Relaxed structures: Cu2Sb with Ag on 1 of 16 Cu sites and Zn on 2 of 8 Sb sites

The cell and atoms relaxed within their starting symmetry. The learned potential PET-MAD chose the sites of any additives.

The crystal (AgCu15Sb6Zn2), relaxed in r2SCAN:
{"group": "Cm", "cell": {"a": 11.026, "b": 11.119, "c": 8.142, "beta": 131.25}, "sites": [["Ag", "2a", 0.1146, 0, 0.6758], ["Cu", "2a", 0.1217, 0.5, 0.7442], ["Cu", "2a", 0.1289, 0, 0.2912], ["Cu", "2a", 0.1383, 0.5, 0.2707], ["Cu", "4b", 0.1213, 0.375, 0.0027], ["Cu", "4b", 0.1247, 0.1242, 0.9995], ["Cu", "4b", 0.3672, 0.2426, 0.7335], ["Cu", "4b", 0.3774, 0.3735, 0.9984], ["Cu", "4b", 0.3803, 0.1246, 0.0101], ["Cu", "4b", 0.381, 0.258, 0.2693], ["Sb", "2a", 0.3528, 0.5, 0.6988], ["Sb", "2a", 0.3937, 0, 0.3075], ["Sb", "4b", 0.1006, 0.2549, 0.7003], ["Sb", "4b", 0.1506, 0.2457, 0.3077], ["Zn", "2a", 0.3715, 0, 0.7173], ["Zn", "2a", 0.3725, 0.5, 0.2513]]}
